Relaxed structures from a DFT study of the aqueous equilibrium [SnF2(H2O)] ⇌ [SnF2(OH)]⁻ + H⁺

They can include metastable forms and fragments. Learned potentials proposed many of the starting structures.

A dissolved species (2 F, 4 H, 2 O and 1 Sn atoms, singlet), relaxed in B3LYP-D4 in a continuum of water:
9
pbc="F F F"
Sn 0.22 0.442 0.616
F 0.006 1.039 -1.346
F -0.347 -1.476 0.103
O -2.279 0.89 0.559
O 2.474 -0.273 -0.311
H 2.978 -0.818 0.316
H -2.732 0.569 1.357
H -2.727 0.444 -0.179
H 2.406 -0.816 -1.115

A dissolved species (2 F, 2 H, 1 O and 1 Sn atoms, singlet), relaxed in B3LYP-D4 in a continuum of water:
6
pbc="F F F"
Sn -0.696 -0.997 -0.749
F -0.559 0.636 -1.986
F -2.152 -0.062 0.356
O 0.799 0.239 0.615
H 1.7 0.303 0.251
H 0.909 -0.12 1.513

A dissolved species (2 F, 4 H, 2 O and 1 Sn atoms, singlet), relaxed in B3LYP-D4 in a continuum of water:
9
pbc="F F F"
Sn -0.032 -0.658 0.149
F -1.526 0.759 0.241
F 1.336 0.779 -0.421
O -0.592 -0.495 -2.335
O 0.373 0.278 2.473
H 0.439 1.248 2.488
H 0.141 -0.809 -2.892
H 1.204 -0.035 2.868
H -1.343 -1.065 -2.571

A dissolved species (2 F, 4 H, 2 O and 1 Sn atoms, singlet), relaxed in B3LYP-D4 in a continuum of water:
9
pbc="F F F"
Sn 0.215 -0.609 0.035
F -1.714 -0.304 0.698
F 0.393 1.4 -0.4
O -0.932 -0.546 -2.239
O 0.781 0.294 2.349
H 1.183 1.177 2.294
H -0.604 0.187 -2.786
H 1.439 -0.252 2.811
H -0.76 -1.346 -2.763

A dissolved species (2 F, 4 H, 2 O and 1 Sn atoms, singlet), relaxed in B3LYP-D4 in a continuum of water:
9
pbc="F F F"
Sn 0.096 -0.472 -0.487
F -1.417 -0.182 0.883
F 1.16 1.105 0.315
O 1.016 -1.742 1.499
O -1.137 1.475 -1.6
H 0.975 -1.226 2.322
H 1.954 -1.975 1.395
H -1.999 1.203 -1.957
H -0.647 1.813 -2.368

A dissolved species with 12 outer waters (2 F, 28 H, 14 O and 1 Sn atoms, singlet), relaxed in B3LYP-D4 in a continuum of water:
45
pbc="F F F"
Sn 0.636 -2.295 -0.192
F -0.758 -1.035 0.787
F 1.807 -0.672 -0.79
O -0.652 -1.509 -2.117
O 2.015 -1.861 1.835
H 2.045 -0.924 2.139
H -0.386 -0.614 -2.451
H 1.696 -2.392 2.611
H -0.551 -2.104 -2.904
O -2.245 2.275 2.564
H -1.933 2.126 1.636
H -1.867 3.128 2.824
O 1.442 1.765 0.124
H 1.691 1.676 1.069
H 1.587 0.853 -0.233
O 1.897 0.803 2.701
H 0.971 0.652 3.024
H 2.414 1.068 3.477
O -0.723 -1.777 5.175
H -0.801 -1.056 4.5
H -1.605 -2.174 5.227
O 0.217 -0.51 -5.612
H -0.424 -0.213 -6.275
H 0.076 0.081 -4.829
O -2.354 2.145 -2.336
H -3.169 1.636 -2.464
H -2.048 1.919 -1.42
O -0.27 -2.928 -4.422
H -0.13 -2.105 -4.956
H -1.078 -3.327 -4.778
O -0.666 0.104 3.227
H -0.728 -0.363 2.361
H -1.262 0.886 3.132
O -1.293 1.532 0.098
H -1.261 0.563 0.263
H -0.331 1.765 0.082
O 1.84 2.7 -2.438
H 1.778 2.572 -1.465
H 1.555 3.614 -2.592
O 1.088 -3.374 3.893
H 0.431 -2.837 4.406
H 1.779 -3.607 4.533
O -0.099 0.91 -3.305
H -0.943 1.374 -3.085
H 0.615 1.531 -3.022

A dissolved species with 12 outer waters (2 F, 26 H, 13 O and 1 Sn atoms, singlet), relaxed in B3LYP-D4 in a continuum of water:
42
pbc="F F F"
Sn -1.397 -3.121 -1.392
F -1.024 -1.699 -2.871
F -2.721 -1.773 -0.47
O 0.173 -2.072 -0.241
H 1.089 -1.962 -0.649
H 0.286 -2.247 0.749
O -1.824 0.495 0.683
H -2.522 1.157 0.467
H -2.137 -0.354 0.298
O 0.198 1.686 -0.761
H 0.472 1.134 -1.532
H -0.51 1.17 -0.302
O 1.876 1.461 1.433
H 1.362 1.6 0.602
H 1.217 1.058 2.042
O 0.501 -2.394 2.335
H 1.482 -2.454 2.449
H 0.259 -1.489 2.641
O 3.696 -0.397 0.802
H 3.056 0.329 1.057
H 4.57 0.019 0.753
O 2.516 -1.63 -1.358
H 2.163 -0.947 -1.97
H 3.01 -1.14 -0.658
O -0.217 0.225 2.837
H -0.903 0.368 2.134
H -0.604 0.553 3.662
O -3.567 2.368 -0.339
H -4.165 2.962 0.138
H -2.892 2.945 -0.782
O 3.247 -2.529 2.461
H 3.621 -2.35 3.337
H 3.492 -1.745 1.91
O 0.944 0.069 -2.876
H 1.07 0.457 -3.755
H 0.194 -0.571 -2.961
O -4.288 0.073 -1.839
H -3.752 -0.609 -1.388
H -4.09 0.898 -1.35
O -1.498 3.706 -1.506
H -1.566 3.736 -2.472
H -0.816 3.012 -1.314

A dissolved species with 12 outer waters (2 F, 30 H, 15 O and 1 Sn atoms, singlet), relaxed in B3LYP-D4 in a continuum of water:
48
pbc="F F F"
Sn 1.486 0.676 0.91
F -0.519 0.869 1.472
F 1.47 2.736 0.375
O 0.458 0.498 -1.301
O 1.623 1.672 3.297
H 2.58 1.85 3.455
H 0.869 0.952 -2.078
H 1.351 0.949 3.913
H 0.267 -0.416 -1.613
O 0.405 -2.034 0.918
H -0.443 -2.062 0.411
H 0.987 -2.679 0.489
O -2.934 -3.094 2.116
H -2.136 -2.888 2.654
H -3.066 -4.049 2.219
O 0.631 -0.334 4.902
H 1.278 -0.762 5.483
H 0.229 -1.071 4.382
O -2.072 -2.094 -0.326
H -2.455 -2.552 0.458
H -2.366 -1.148 -0.243
O 1.315 1.544 -3.678
H 0.832 0.827 -4.153
H 2.251 1.401 -3.884
O -2.711 0.752 -4.554
H -3.394 0.065 -4.525
H -1.857 0.26 -4.632
O 3.612 4.025 1.24
H 4.242 4.078 0.505
H 2.814 3.572 0.866
O -2.584 2.13 -2.189
H -3.306 2.776 -2.209
H -2.659 1.635 -3.044
O -0.274 -0.506 -4.638
H -0.066 -1.034 -5.424
H -0.275 -1.137 -3.877
O -0.232 -2.002 -2.351
H -0.952 -2.2 -1.707
H 0.427 -2.704 -2.235
O 4.281 2.429 3.361
H 4.137 3.001 2.565
H 4.861 1.715 3.057
O -2.73 0.502 0.046
H -2.681 1.071 -0.758
H -1.915 0.708 0.562
O -0.521 -2.394 3.422
H -0.173 -3.214 3.808
H -0.084 -2.321 2.532

A dissolved species (2 F, 1 H, 1 O and 1 Sn atoms, charge -1, singlet), relaxed in B3LYP-D4 in a continuum of water:
5
pbc="F F F"
Sn 0.549 -0.68 0.514
F 1.608 1.12 0.492
F -0.802 0.198 1.842
O -0.609 0.03 -1.094
H -0.746 -0.668 -1.754

A dissolved species (2 F, 1 H, 1 O and 1 Sn atoms, charge -1, singlet), relaxed in B3LYP-D4 in a continuum of water:
5
pbc="F F F"
Sn 0.165 -0.744 -0.672
F 0.574 1.062 -1.631
F 1.895 -0.462 0.467
O -0.95 0.339 0.747
H -1.684 -0.196 1.088

A dissolved species with 12 outer waters (2 F, 25 H, 13 O and 1 Sn atoms, charge -1, singlet), relaxed in B3LYP-D4 in a continuum of water:
41
pbc="F F F"
Sn 0.697 -3.088 0.633
F 1.299 -1.272 1.557
F -1.189 -2.91 1.555
O 0.036 -1.913 -0.98
H -0.427 -2.454 -1.659
O -2.562 1.035 1.419
H -2.483 0.283 2.055
H -1.842 1.648 1.689
O -1.528 -3.255 -2.927
H -2.241 -2.569 -2.894
H -1.145 -3.175 -3.813
O -3.428 -1.287 -2.565
H -2.871 -0.694 -1.995
H -3.643 -0.759 -3.348
O -0.075 1.95 -2.12
H -0.767 1.34 -1.742
H -0.525 2.495 -2.783
O 0.368 0.256 3.583
H 0.758 -0.29 2.865
H 0.149 1.111 3.149
O 1.734 -0.245 -2.255
H 1.118 -0.898 -1.823
H 1.178 0.55 -2.385
O -1.709 0.128 -1.006
H -2.013 0.413 -0.105
H -1.054 -0.613 -0.878
O 2.843 0.426 0.157
H 2.547 0.187 -0.759
H 2.32 -0.181 0.729
O 1.336 2.765 0.128
H 0.816 2.589 -0.69
H 1.926 1.978 0.203
O -0.37 2.571 2.193
H -0.435 3.434 2.629
H 0.266 2.692 1.434
O -2.088 -1.023 3.218
H -1.792 -1.748 2.62
H -1.245 -0.584 3.482
O 5.54 0.021 0.493
H 4.573 0.183 0.371
H 5.93 0.905 0.565

A dissolved species with 12 outer waters (2 F, 29 H, 15 O and 1 Sn atoms, charge -1, singlet), relaxed in B3LYP-D4 in a continuum of water:
47
pbc="F F F"
Sn 0.734 0.797 0.484
F 1.035 2.831 -0.088
F 0.801 1.596 2.477
O -1.35 1.064 0.576
H -1.798 0.288 0.169
O -1.814 -2.878 1.5
H -0.866 -3.082 1.339
H -1.827 -2.324 2.318
O 0.196 0.849 -2.356
H -0.247 -0.008 -2.544
H -0.446 1.56 -2.597
O -2.581 3.131 -0.412
H -2.135 2.318 0.003
H -3.526 3.054 -0.214
O 3.299 3.148 -1.562
H 3.221 2.351 -2.131
H 2.494 3.104 -1.003
O 2.316 -2.232 3.004
H 2.628 -2.927 3.602
H 1.821 -2.709 2.294
O -1.906 -1.283 3.748
H -2.178 -1.781 4.533
H -0.982 -0.97 3.948
O 1.638 -2.435 -1.44
H 2.061 -1.576 -1.271
H 2.295 -2.949 -1.936
O -2.586 -1.226 -0.555
H -1.993 -1.456 -1.301
H -2.327 -1.846 0.172
O -1.573 2.878 -2.924
H -2.265 2.601 -3.544
H -2.037 2.996 -2.056
O 2.81 0.829 -3.093
H 3.186 0.067 -2.628
H 1.846 0.816 -2.862
O -0.755 -1.738 -2.614
H -0.923 -2.175 -3.462
H 0.095 -2.107 -2.278
O 0.611 -0.404 4.2
H 1.221 -1.074 3.809
H 0.691 0.378 3.601
O 0.877 -3.464 1.001
H 1.171 -3.139 0.115
H 1.021 -4.422 0.984
O -0.6 4.901 0.47
H -1.429 4.442 0.219
H 0.075 4.206 0.304
